Relaxed structures from a DFT study of SnCl4 adsorbed on TiN(111), with a full layer of NH in the places of the next N

They can include metastable forms and reference structures, such as a clean host or a free molecule. Learned potentials proposed many of the starting structures, and made any amorphous part.

A slab (Cl4H12N48O12SnTi48), relaxed in r2SCAN+rVV10 with the first 48 atoms held:
125
Lattice="10.3475 0 0 -5.1737 8.9612 0 0 0 31" pbc="T T F"
O 1.725 0 5
O 6.898 0 5
O -0.862 1.494 5
O 4.311 1.494 5
O 1.725 2.987 5
O 6.898 2.987 5
O -0.862 4.481 5
O 4.311 4.481 5
O -3.449 5.974 5
O 1.725 5.974 5
O -0.862 7.468 5
O 4.311 7.468 5
Ti 3.449 0 5.95
Ti 8.623 0 5.95
Ti 0.862 1.494 5.95
Ti 6.036 1.494 5.95
Ti -1.725 2.987 5.95
Ti 3.449 2.987 5.95
Ti 0.862 4.481 5.95
Ti 6.036 4.481 5.95
Ti -1.725 5.974 5.95
Ti 3.449 5.974 5.95
Ti -4.311 7.468 5.95
Ti 0.862 7.468 5.95
N 0 0 7.17
N 5.174 0 7.17
N 2.587 1.494 7.17
N 7.761 1.494 7.17
N 0 2.987 7.17
N 5.174 2.987 7.17
N -2.587 4.481 7.17
N 2.587 4.481 7.17
N 0 5.974 7.17
N 5.174 5.974 7.17
N -2.587 7.468 7.17
N 2.587 7.468 7.17
Ti 1.725 0 8.389
Ti 6.898 0 8.389
Ti -0.862 1.494 8.389
Ti 4.311 1.494 8.389
Ti 1.725 2.987 8.389
Ti 6.898 2.987 8.389
Ti -0.862 4.481 8.389
Ti 4.311 4.481 8.389
Ti -3.449 5.974 8.389
Ti 1.725 5.974 8.389
Ti -0.862 7.468 8.389
Ti 4.311 7.468 8.389
N 3.447 0.001 9.609
N 8.625 0 9.608
N 0.861 1.495 9.609
N 6.037 1.496 9.604
N -1.722 2.991 9.61
N 3.448 2.987 9.611
N 0.863 4.481 9.61
N 6.038 4.484 9.609
N -1.724 5.977 9.609
N 3.452 5.973 9.609
N -4.312 7.469 9.613
N 0.864 7.467 9.608
Ti 0.003 0.006 10.832
Ti 5.176 0.01 10.81
Ti 2.578 1.492 10.827
Ti 7.757 1.496 10.809
Ti 0.007 2.99 10.83
Ti 5.18 2.989 10.817
Ti -2.583 4.495 10.825
Ti 2.587 4.486 10.829
Ti -0.002 5.972 10.826
Ti 5.175 5.973 10.831
Ti -2.587 7.47 10.826
Ti 2.595 7.464 10.819
N 6.897 0.006 12.031
N -0.857 1.492 12.041
N 4.317 1.493 12.032
N 6.893 2.987 12.034
N 4.315 4.485 12.046
N 1.725 5.974 12.049
N -0.864 7.467 12.033
N 4.315 7.468 12.048
N 1.724 0.003 12.059
N 1.722 2.987 12.057
N -0.86 4.487 12.051
N -3.447 5.976 12.058
Ti 3.459 0.008 13.292
Ti 8.627 0.015 13.291
Ti 6.038 1.495 13.332
Ti -1.721 2.987 13.264
Ti 3.455 3.001 13.276
Ti 0.862 4.491 13.326
Ti 6.033 4.479 13.323
Ti -1.726 5.963 13.335
Ti 3.444 5.999 13.323
Ti -4.302 7.481 13.317
Ti 0.871 7.473 13.283
Ti 0.884 1.501 13.351
N 5.172 0.007 14.314
N 2.601 1.498 14.338
N 7.765 1.493 14.31
N 5.181 2.99 14.325
N 2.593 4.481 14.349
N 7.76 4.473 14.334
N -0.001 5.983 14.343
N 2.579 7.47 14.315
N 10.343 0.003 14.353
N -0.008 2.986 14.354
N 5.169 5.98 14.358
N -2.569 7.472 14.354
H 7.778 1.618 15.34
H 7.717 4.279 15.348
H 2.617 7.635 15.347
H -0.054 8.777 15.339
H 2.8 1.519 15.351
H 5.08 2.858 15.355
H -0.113 2.981 15.37
H 2.627 4.436 15.367
H 5.163 5.965 15.377
H 0.016 6.162 15.359
H -2.475 7.503 15.371
H 4.999 8.947 15.366
Cl 4.191 2.048 17.119
Cl 7.544 2.884 17.128
Cl -0.164 7.672 17.123
Cl 3.213 8.527 17.135
Sn 6.29 0.804 18.206

A slab (Cl4H12N48O12SnTi48), relaxed in r2SCAN+rVV10 with the first 48 atoms held:
125
Lattice="10.3475 0 0 -5.1737 8.9612 0 0 0 31" pbc="T T F"
O 1.725 0 5
O 6.898 0 5
O -0.862 1.494 5
O 4.311 1.494 5
O 1.725 2.987 5
O 6.898 2.987 5
O -0.862 4.481 5
O 4.311 4.481 5
O -3.449 5.974 5
O 1.725 5.974 5
O -0.862 7.468 5
O 4.311 7.468 5
Ti 3.449 0 5.95
Ti 8.623 0 5.95
Ti 0.862 1.494 5.95
Ti 6.036 1.494 5.95
Ti -1.725 2.987 5.95
Ti 3.449 2.987 5.95
Ti 0.862 4.481 5.95
Ti 6.036 4.481 5.95
Ti -1.725 5.974 5.95
Ti 3.449 5.974 5.95
Ti -4.311 7.468 5.95
Ti 0.862 7.468 5.95
N 0 0 7.17
N 5.174 0 7.17
N 2.587 1.494 7.17
N 7.761 1.494 7.17
N 0 2.987 7.17
N 5.174 2.987 7.17
N -2.587 4.481 7.17
N 2.587 4.481 7.17
N 0 5.974 7.17
N 5.174 5.974 7.17
N -2.587 7.468 7.17
N 2.587 7.468 7.17
Ti 1.725 0 8.389
Ti 6.898 0 8.389
Ti -0.862 1.494 8.389
Ti 4.311 1.494 8.389
Ti 1.725 2.987 8.389
Ti 6.898 2.987 8.389
Ti -0.862 4.481 8.389
Ti 4.311 4.481 8.389
Ti -3.449 5.974 8.389
Ti 1.725 5.974 8.389
Ti -0.862 7.468 8.389
Ti 4.311 7.468 8.389
N 8.631 0.001 9.61
N 0.863 1.488 9.613
N 6.037 1.496 9.609
N -1.718 2.979 9.599
N 3.456 2.998 9.598
N 0.863 4.481 9.609
N 6.037 4.486 9.613
N -1.73 5.979 9.612
N 3.456 5.976 9.611
N -4.31 7.469 9.612
N 0.851 7.468 9.595
N -1.731 8.958 9.613
Ti 2.609 1.53 10.8
Ti 7.777 1.495 10.828
Ti -0.003 2.976 10.831
Ti 5.171 3.002 10.831
Ti -2.566 4.45 10.798
Ti 2.603 4.483 10.825
Ti -0.009 5.989 10.825
Ti 2.551 7.47 10.785
Ti -0.009 8.95 10.822
Ti 5.202 6.016 10.882
Ti -2.633 7.47 10.881
Ti -5.147 8.927 10.878
N 1.743 0.03 12.033
N -0.855 1.489 12.046
N 4.308 1.496 12.042
N 1.728 2.984 12.044
N 6.902 2.993 12.044
N -0.865 4.482 12.043
N 4.318 4.488 12.046
N -3.429 5.945 12.032
N 1.727 5.98 12.032
N -0.87 7.469 12.042
N 4.273 7.47 12.018
N 1.726 8.959 12.033
Ti 3.415 0.007 13.246
Ti -1.76 5.978 13.246
Ti 3.47 6.021 13.234
Ti 3.473 8.925 13.234
Ti 0.886 1.46 13.254
Ti 6.036 1.495 13.294
Ti 3.452 3.015 13.324
Ti 8.626 2.971 13.32
Ti 0.858 4.49 13.295
Ti 6.061 4.522 13.255
Ti 0.858 7.474 13.303
N 5.179 0.009 14.322
N 2.594 1.504 14.341
N 7.756 1.49 14.314
N 0.003 2.987 14.334
N 5.176 2.993 14.334
N -2.581 4.475 14.341
N 2.583 4.487 14.315
N 0.005 5.97 14.322
N 2.58 7.469 14.321
N 10.296 0.087 14.517
N 5.122 5.894 14.513
N -2.477 7.471 14.511
Ti -4.299 7.471 15.085
H 7.697 1.339 15.325
H 5.237 2.949 15.348
H 0.061 3.016 15.349
H 2.521 4.631 15.326
H 0.01 6.016 15.343
H 2.591 7.464 15.342
H 0.012 8.912 15.343
H 9.934 0.526 15.371
H 2.605 1.48 15.357
H -2.57 4.488 15.357
H 4.763 5.452 15.367
H -1.9 7.469 15.364
Cl 2.747 5.639 17.349
Cl -4.222 7.469 17.281
Cl -0.413 7.473 17.336
Cl 7.924 0.339 17.352
Sn 1.698 7.47 18.686

A slab (Cl4H12N48O12SnTi48), relaxed in r2SCAN+rVV10 with the first 48 atoms held:
125
Lattice="10.3475 0 0 -5.1737 8.9612 0 0 0 31" pbc="T T F"
O 1.725 0 5
O 6.898 0 5
O -0.862 1.494 5
O 4.311 1.494 5
O 1.725 2.987 5
O 6.898 2.987 5
O -0.862 4.481 5
O 4.311 4.481 5
O -3.449 5.974 5
O 1.725 5.974 5
O -0.862 7.468 5
O 4.311 7.468 5
Ti 3.449 0 5.95
Ti 8.623 0 5.95
Ti 0.862 1.494 5.95
Ti 6.036 1.494 5.95
Ti -1.725 2.987 5.95
Ti 3.449 2.987 5.95
Ti 0.862 4.481 5.95
Ti 6.036 4.481 5.95
Ti -1.725 5.974 5.95
Ti 3.449 5.974 5.95
Ti -4.311 7.468 5.95
Ti 0.862 7.468 5.95
N 0 0 7.17
N 5.174 0 7.17
N 2.587 1.494 7.17
N 7.761 1.494 7.17
N 0 2.987 7.17
N 5.174 2.987 7.17
N -2.587 4.481 7.17
N 2.587 4.481 7.17
N 0 5.974 7.17
N 5.174 5.974 7.17
N -2.587 7.468 7.17
N 2.587 7.468 7.17
Ti 1.725 0 8.389
Ti 6.898 0 8.389
Ti -0.862 1.494 8.389
Ti 4.311 1.494 8.389
Ti 1.725 2.987 8.389
Ti 6.898 2.987 8.389
Ti -0.862 4.481 8.389
Ti 4.311 4.481 8.389
Ti -3.449 5.974 8.389
Ti 1.725 5.974 8.389
Ti -0.862 7.468 8.389
Ti 4.311 7.468 8.389
N 0.862 1.487 9.613
N 6.036 1.494 9.607
N -1.718 2.979 9.595
N 3.454 2.999 9.598
N 0.863 4.483 9.61
N 6.036 4.488 9.611
N -1.728 5.981 9.612
N 3.455 5.977 9.613
N -4.31 7.469 9.613
N 0.852 7.468 9.598
N -1.731 8.958 9.613
N 3.457 8.959 9.611
Ti 2.606 1.532 10.8
Ti 7.777 1.493 10.821
Ti -0.006 2.976 10.825
Ti 5.168 3 10.823
Ti -2.564 4.452 10.791
Ti 2.602 4.485 10.831
Ti -0.007 5.99 10.832
Ti 2.552 7.468 10.794
Ti -0.009 8.952 10.824
Ti 5.198 6.019 10.885
Ti -2.629 7.47 10.882
Ti -5.148 8.923 10.88
N 1.743 0.032 12.03
N -0.857 1.487 12.041
N 4.308 1.496 12.04
N 1.729 2.985 12.043
N 6.903 2.991 12.03
N -0.866 4.483 12.041
N 4.314 4.491 12.047
N -3.428 5.944 12.026
N 1.728 5.981 12.044
N -0.871 7.469 12.049
N 4.275 7.47 12.03
N 1.728 8.96 12.033
Ti 3.417 0.009 13.248
Ti 0.89 1.465 13.249
Ti 6.062 4.522 13.233
Ti 3.474 8.932 13.244
Ti 6.042 1.497 13.285
Ti -1.717 2.977 13.307
Ti 3.471 3.008 13.326
Ti 0.861 4.479 13.29
Ti -1.769 5.969 13.253
Ti 3.464 6.023 13.257
Ti 0.847 7.471 13.309
N 5.173 0.006 14.321
N 2.594 1.506 14.341
N 7.755 1.494 14.319
N 0.009 2.993 14.312
N 5.182 2.99 14.319
N 2.587 4.488 14.337
N 7.764 4.47 14.328
N -0.004 5.97 14.333
N 2.576 7.473 14.334
N -0.053 0.098 14.518
N 5.128 5.89 14.51
N -2.489 7.473 14.513
Ti -4.317 7.478 15.084
H 5.271 0.077 15.336
H 7.702 1.42 15.336
H -0.044 2.947 15.332
H 5.349 2.973 15.328
H 7.693 4.383 15.343
H -0.01 5.903 15.348
H 2.54 7.568 15.35
H -0.342 0.594 15.376
H 2.58 1.498 15.357
H 2.533 4.518 15.351
H 4.894 5.364 15.358
H -1.906 7.477 15.354
Cl 6.43 3.581 17.323
Cl -4.298 7.474 17.282
Cl 1.571 8.902 17.28
Cl -0.63 2.017 17.36
Sn 7.599 1.832 18.674

A slab (Cl4H12N48O12SnTi48), relaxed in rev-vdW-DF2 with the first 48 atoms held:
125
Lattice="10.362 0 0 -5.181 8.9737 0 0 0 31.0434" pbc="T T F"
O 1.727 0 5.007
O 6.908 0 5.007
O -0.863 1.496 5.007
O 4.317 1.496 5.007
O 1.727 2.991 5.007
O 6.908 2.991 5.007
O -0.863 4.487 5.007
O 4.317 4.487 5.007
O -3.454 5.982 5.007
O 1.727 5.982 5.007
O -0.863 7.479 5.007
O 4.317 7.479 5.007
Ti 3.454 0 5.958
Ti 8.635 0 5.958
Ti 0.863 1.496 5.958
Ti 6.045 1.496 5.958
Ti -1.727 2.991 5.958
Ti 3.454 2.991 5.958
Ti 0.863 4.487 5.958
Ti 6.045 4.487 5.958
Ti -1.727 5.982 5.958
Ti 3.454 5.982 5.958
Ti -4.317 7.479 5.958
Ti 0.863 7.479 5.958
N 0 0 7.18
N 5.181 0 7.18
N 2.591 1.496 7.18
N 7.772 1.496 7.18
N 0 2.991 7.18
N 5.181 2.991 7.18
N -2.591 4.487 7.18
N 2.591 4.487 7.18
N 0 5.982 7.18
N 5.181 5.982 7.18
N -2.591 7.479 7.18
N 2.591 7.479 7.18
Ti 1.727 0 8.401
Ti 6.908 0 8.401
Ti -0.863 1.496 8.401
Ti 4.317 1.496 8.401
Ti 1.727 2.991 8.401
Ti 6.908 2.991 8.401
Ti -0.863 4.487 8.401
Ti 4.317 4.487 8.401
Ti -3.454 5.982 8.401
Ti 1.727 5.982 8.401
Ti -0.863 7.479 8.401
Ti 4.317 7.479 8.401
N 3.451 0.001 9.622
N 8.638 0 9.62
N 0.863 1.497 9.622
N 6.045 1.498 9.617
N -1.725 2.995 9.622
N 3.452 2.992 9.624
N 0.865 4.488 9.623
N 6.046 4.49 9.622
N -1.726 5.986 9.622
N 3.457 5.981 9.622
N -4.318 7.479 9.626
N 0.865 7.477 9.621
Ti 0.004 0.006 10.848
Ti 5.183 0.009 10.827
Ti 2.582 1.494 10.843
Ti 7.769 1.497 10.825
Ti 0.008 2.994 10.845
Ti 5.187 2.993 10.834
Ti -2.587 4.502 10.84
Ti 2.59 4.492 10.844
Ti -0.002 5.981 10.842
Ti 5.183 5.981 10.847
Ti -2.591 7.481 10.842
Ti 2.598 7.476 10.834
N 6.906 0.006 12.047
N 4.323 1.495 12.049
N 6.902 2.992 12.05
N -0.866 7.476 12.049
N 1.726 0.003 12.076
N -0.857 1.494 12.056
N 1.724 2.991 12.074
N -0.861 4.493 12.067
N 4.321 4.492 12.062
N -3.453 5.984 12.075
N 1.727 5.982 12.064
N 4.322 7.479 12.063
Ti 3.464 0.006 13.305
Ti 8.636 0.016 13.305
Ti 6.046 1.494 13.345
Ti -1.724 2.991 13.271
Ti 3.459 3.004 13.288
Ti 0.862 4.496 13.345
Ti 6.04 4.482 13.342
Ti -1.729 5.97 13.348
Ti 3.448 6.006 13.333
Ti -4.309 7.491 13.333
Ti 0.874 7.482 13.296
Ti 0.883 1.502 13.369
N 5.179 0.005 14.342
N 7.776 1.493 14.336
N 2.583 7.48 14.339
N 10.356 0.003 14.382
N 2.607 1.501 14.369
N -0.01 2.99 14.382
N 5.188 2.994 14.352
N 2.596 4.488 14.375
N 7.771 4.477 14.363
N -0.002 5.991 14.371
N 5.174 5.989 14.385
N -2.573 7.482 14.38
H 2.799 1.524 15.391
H 7.805 1.652 15.373
H 5.075 2.854 15.393
H -0.129 2.985 15.405
H 7.747 4.284 15.387
H 2.632 4.449 15.403
H 5.162 5.982 15.413
H 0.016 6.175 15.396
H -2.482 7.511 15.407
H 2.641 7.63 15.384
H -0.055 8.785 15.376
H 5 8.948 15.404
Cl 4.281 2.104 17.174
Cl 7.737 2.832 17.17
Cl -0.178 7.669 17.166
Cl 3.289 8.405 17.196
Sn 6.379 0.766 18.235

A slab (Cl4H12N48O12SnTi48), relaxed in vdW-DF2 with the first 48 atoms held:
125
Lattice="10.6041 0 0 -5.3021 9.1834 0 0 0 31.7688" pbc="T T F"
O 1.768 0 5.124
O 7.069 0 5.124
O -0.883 1.531 5.124
O 4.418 1.531 5.124
O 1.768 3.061 5.124
O 7.069 3.061 5.124
O -0.883 4.592 5.124
O 4.418 4.592 5.124
O -3.535 6.122 5.124
O 1.768 6.122 5.124
O -0.883 7.653 5.124
O 4.418 7.653 5.124
Ti 3.534 0 6.098
Ti 8.837 0 6.098
Ti 0.883 1.531 6.098
Ti 6.186 1.531 6.098
Ti -1.768 3.061 6.098
Ti 3.534 3.061 6.098
Ti 0.883 4.592 6.098
Ti 6.186 4.592 6.098
Ti -1.768 6.122 6.098
Ti 3.534 6.122 6.098
Ti -4.418 7.653 6.098
Ti 0.883 7.653 6.098
N 0 0 7.348
N 5.302 0 7.348
N 2.651 1.531 7.348
N 7.953 1.531 7.348
N 0 3.061 7.348
N 5.302 3.061 7.348
N -2.651 4.592 7.348
N 2.651 4.592 7.348
N 0 6.122 7.348
N 5.302 6.122 7.348
N -2.651 7.653 7.348
N 2.651 7.653 7.348
Ti 1.768 0 8.597
Ti 7.069 0 8.597
Ti -0.883 1.531 8.597
Ti 4.418 1.531 8.597
Ti 1.768 3.061 8.597
Ti 7.069 3.061 8.597
Ti -0.883 4.592 8.597
Ti 4.418 4.592 8.597
Ti -3.535 6.122 8.597
Ti 1.768 6.122 8.597
Ti -0.883 7.653 8.597
Ti 4.418 7.653 8.597
N 3.532 0.001 9.846
N 8.839 0 9.844
N 0.883 1.531 9.846
N 6.186 1.533 9.839
N -1.765 3.065 9.847
N 3.533 3.061 9.849
N 0.884 4.593 9.848
N 6.187 4.595 9.846
N -1.767 6.125 9.845
N 3.537 6.121 9.846
N 0.885 7.652 9.846
N -4.418 7.654 9.851
Ti 0.003 0.011 11.104
Ti 5.303 0.015 11.079
Ti 2.638 1.524 11.095
Ti 7.945 1.528 11.074
Ti 0.013 3.061 11.1
Ti 5.314 3.061 11.088
Ti -2.649 4.612 11.092
Ti 2.65 4.602 11.096
Ti -0.008 6.116 11.097
Ti 5.299 6.116 11.101
Ti 2.663 7.648 11.085
Ti -2.646 7.653 11.094
N 7.068 0.006 12.324
N -0.879 1.528 12.334
N 4.424 1.53 12.326
N 7.064 3.062 12.326
N -0.881 4.598 12.345
N 4.422 4.596 12.34
N 1.768 6.12 12.343
N -0.886 7.652 12.326
N 4.421 7.652 12.34
N 1.766 0.004 12.355
N 1.763 3.059 12.354
N -3.533 6.123 12.353
Ti 3.544 0.004 13.62
Ti 8.839 0.016 13.623
Ti -1.765 3.061 13.568
Ti 3.54 3.074 13.59
Ti -4.409 7.666 13.638
Ti 0.894 7.655 13.6
Ti 0.906 1.536 13.707
Ti 6.188 1.529 13.675
Ti 0.883 4.599 13.668
Ti 6.181 4.589 13.666
Ti -1.77 6.108 13.678
Ti 3.528 6.146 13.659
N 7.954 1.528 14.645
N 5.3 0.005 14.651
N 10.597 0.003 14.695
N 2.667 1.534 14.683
N -0.01 3.059 14.696
N 5.31 3.063 14.664
N 2.657 4.592 14.689
N 7.951 4.585 14.675
N -0.002 6.129 14.683
N 5.296 6.127 14.699
N -2.634 7.656 14.693
N 2.643 7.653 14.651
H 2.835 1.56 15.701
H 8.002 1.662 15.673
H 5.213 2.959 15.697
H -0.13 3.059 15.715
H 7.942 4.416 15.695
H 2.695 4.548 15.711
H 5.287 6.134 15.722
H 0.019 6.286 15.704
H -2.563 7.687 15.716
H 2.687 7.769 15.687
H -0.049 9.03 15.677
H 5.149 9.149 15.714
Cl 4.387 2.161 17.568
Cl 7.958 2.915 17.554
Cl -0.151 7.832 17.556
Cl 3.423 8.594 17.584
Sn 6.563 0.781 18.64

A slab (Cl4H12N48O12SnTi48), relaxed in rev-vdW-DF2 with the first 48 atoms held:
125
Lattice="10.362 0 0 -5.181 8.9737 0 0 0 31.0434" pbc="T T F"
O 1.727 0 5.007
O 6.908 0 5.007
O -0.863 1.496 5.007
O 4.317 1.496 5.007
O 1.727 2.991 5.007
O 6.908 2.991 5.007
O -0.863 4.487 5.007
O 4.317 4.487 5.007
O -3.454 5.982 5.007
O 1.727 5.982 5.007
O -0.863 7.479 5.007
O 4.317 7.479 5.007
Ti 3.454 0 5.958
Ti 8.635 0 5.958
Ti 0.863 1.496 5.958
Ti 6.045 1.496 5.958
Ti -1.727 2.991 5.958
Ti 3.454 2.991 5.958
Ti 0.863 4.487 5.958
Ti 6.045 4.487 5.958
Ti -1.727 5.982 5.958
Ti 3.454 5.982 5.958
Ti -4.317 7.479 5.958
Ti 0.863 7.479 5.958
N 0 0 7.18
N 5.181 0 7.18
N 2.591 1.496 7.18
N 7.772 1.496 7.18
N 0 2.991 7.18
N 5.181 2.991 7.18
N -2.591 4.487 7.18
N 2.591 4.487 7.18
N 0 5.982 7.18
N 5.181 5.982 7.18
N -2.591 7.479 7.18
N 2.591 7.479 7.18
Ti 1.727 0 8.401
Ti 6.908 0 8.401
Ti -0.863 1.496 8.401
Ti 4.317 1.496 8.401
Ti 1.727 2.991 8.401
Ti 6.908 2.991 8.401
Ti -0.863 4.487 8.401
Ti 4.317 4.487 8.401
Ti -3.454 5.982 8.401
Ti 1.727 5.982 8.401
Ti -0.863 7.479 8.401
Ti 4.317 7.479 8.401
N 0.864 1.489 9.626
N 6.045 1.497 9.62
N -1.721 2.983 9.609
N 3.459 3.004 9.611
N 0.864 4.489 9.623
N 6.044 4.494 9.624
N -1.731 5.989 9.625
N 3.46 5.985 9.626
N -4.316 7.479 9.626
N 0.853 7.478 9.611
N -1.733 8.971 9.626
N 3.463 8.972 9.624
Ti 2.609 1.533 10.818
Ti 7.787 1.495 10.835
Ti -0.005 2.982 10.841
Ti 5.176 3.002 10.838
Ti -2.569 4.459 10.808
Ti 2.604 4.492 10.847
Ti -0.006 5.997 10.846
Ti 2.557 7.479 10.811
Ti -0.008 8.967 10.839
Ti 5.203 6.024 10.897
Ti -2.63 7.48 10.894
Ti -5.157 8.939 10.893
N 6.912 2.995 12.045
N -3.436 5.958 12.046
N 1.731 8.972 12.048
N 1.743 0.027 12.051
N -0.858 1.488 12.057
N 4.314 1.498 12.056
N 1.731 2.989 12.06
N -0.868 4.49 12.057
N 4.32 4.498 12.062
N 1.731 5.988 12.06
N -0.873 7.479 12.064
N 4.287 7.48 12.05
Ti 6.07 4.525 13.248
Ti 3.425 0.01 13.265
Ti 0.892 1.468 13.267
Ti 6.049 1.498 13.294
Ti -1.72 2.978 13.316
Ti 3.476 3.014 13.337
Ti 0.861 4.483 13.304
Ti -1.77 5.973 13.271
Ti 3.466 6.032 13.275
Ti 0.846 7.48 13.316
Ti 3.475 8.945 13.261
N 5.182 0.006 14.347
N 7.765 1.496 14.345
N 0.007 2.997 14.339
N 5.189 2.993 14.343
N 2.599 1.509 14.366
N 2.59 4.494 14.364
N 7.774 4.474 14.355
N -0.003 5.979 14.36
N 2.577 7.484 14.359
N -0.056 0.103 14.546
N 5.133 5.894 14.536
N -2.486 7.483 14.539
Ti -4.322 7.489 15.108
H 5.287 0.07 15.371
H -0.343 0.605 15.413
H 7.712 1.421 15.371
H 2.59 1.503 15.392
H -0.049 2.951 15.369
H 5.354 2.978 15.364
H 7.698 4.386 15.38
H 2.535 4.524 15.387
H 4.895 5.362 15.39
H -0.005 5.916 15.384
H -1.896 7.487 15.387
H 2.534 7.582 15.384
Cl -4.296 7.483 17.312
Cl 1.543 8.839 17.324
Cl -0.628 2.014 17.4
Cl 6.378 3.566 17.372
Sn 7.584 1.797 18.713

A slab (Cl4H12N48O12SnTi48), relaxed in vdW-DF2 with the first 48 atoms held:
125
Lattice="10.6041 0 0 -5.3021 9.1834 0 0 0 31.7688" pbc="T T F"
O 1.768 0 5.124
O 7.069 0 5.124
O -0.883 1.531 5.124
O 4.418 1.531 5.124
O 1.768 3.061 5.124
O 7.069 3.061 5.124
O -0.883 4.592 5.124
O 4.418 4.592 5.124
O -3.535 6.122 5.124
O 1.768 6.122 5.124
O -0.883 7.653 5.124
O 4.418 7.653 5.124
Ti 3.534 0 6.098
Ti 8.837 0 6.098
Ti 0.883 1.531 6.098
Ti 6.186 1.531 6.098
Ti -1.768 3.061 6.098
Ti 3.534 3.061 6.098
Ti 0.883 4.592 6.098
Ti 6.186 4.592 6.098
Ti -1.768 6.122 6.098
Ti 3.534 6.122 6.098
Ti -4.418 7.653 6.098
Ti 0.883 7.653 6.098
N 0 0 7.348
N 5.302 0 7.348
N 2.651 1.531 7.348
N 7.953 1.531 7.348
N 0 3.061 7.348
N 5.302 3.061 7.348
N -2.651 4.592 7.348
N 2.651 4.592 7.348
N 0 6.122 7.348
N 5.302 6.122 7.348
N -2.651 7.653 7.348
N 2.651 7.653 7.348
Ti 1.768 0 8.597
Ti 7.069 0 8.597
Ti -0.883 1.531 8.597
Ti 4.418 1.531 8.597
Ti 1.768 3.061 8.597
Ti 7.069 3.061 8.597
Ti -0.883 4.592 8.597
Ti 4.418 4.592 8.597
Ti -3.535 6.122 8.597
Ti 1.768 6.122 8.597
Ti -0.883 7.653 8.597
Ti 4.418 7.653 8.597
N 0.884 1.525 9.849
N 6.186 1.531 9.845
N -1.76 3.051 9.831
N 3.541 3.074 9.834
N 0.885 4.593 9.848
N 6.187 4.597 9.847
N -1.771 6.128 9.848
N 3.539 6.125 9.849
N -4.417 7.653 9.85
N 0.872 7.653 9.833
N -1.773 9.181 9.849
N 3.542 9.181 9.847
Ti 7.974 1.53 11.09
Ti 2.676 1.579 11.065
Ti -0.008 3.045 11.094
Ti 5.294 3.076 11.092
Ti -2.623 4.553 11.056
Ti 2.671 4.596 11.101
Ti -0.009 6.143 11.1
Ti 2.604 7.652 11.058
Ti -0.011 9.171 11.092
Ti 5.332 6.177 11.164
Ti -2.706 7.654 11.161
Ti -5.27 9.135 11.159
N 1.792 0.042 12.319
N -0.878 1.522 12.336
N 4.414 1.534 12.334
N 1.773 3.059 12.336
N 7.075 3.064 12.323
N -0.888 4.593 12.334
N 4.422 4.602 12.343
N -3.509 6.083 12.316
N 1.77 6.129 12.337
N -0.893 7.653 12.344
N 4.372 7.654 12.319
N 1.77 9.181 12.325
Ti 3.495 0.004 13.568
Ti 0.912 1.491 13.569
Ti 6.19 1.532 13.613
Ti 0.882 4.587 13.619
Ti 6.212 4.641 13.552
Ti -1.82 6.118 13.575
Ti 3.558 6.176 13.58
Ti 3.567 9.146 13.564
Ti -1.761 3.049 13.659
Ti 3.556 3.081 13.678
Ti 0.868 7.654 13.656
N 5.305 0.005 14.659
N 2.659 1.543 14.68
N 7.948 1.531 14.655
N 0.005 3.067 14.65
N 5.309 3.059 14.658
N 2.651 4.596 14.677
N 7.957 4.578 14.667
N -0.001 6.118 14.672
N 2.638 7.658 14.671
N -0.044 0.081 14.872
N 5.263 6.049 14.867
N -2.565 7.657 14.869
Ti -4.421 7.66 15.487
H 5.375 0.068 15.68
H -0.327 0.584 15.729
H 7.898 1.447 15.674
H 2.641 1.527 15.7
H -0.015 3.03 15.675
H 5.457 3.059 15.673
H 7.888 4.519 15.688
H 2.601 4.64 15.696
H 5.021 5.522 15.716
H -0.015 6.058 15.692
H -1.979 7.66 15.713
H 2.614 7.739 15.691
Cl -4.392 7.662 17.719
Cl 1.609 9.072 17.711
Cl -0.587 2.095 17.811
Cl 6.552 3.703 17.765
Sn 7.794 1.878 19.119
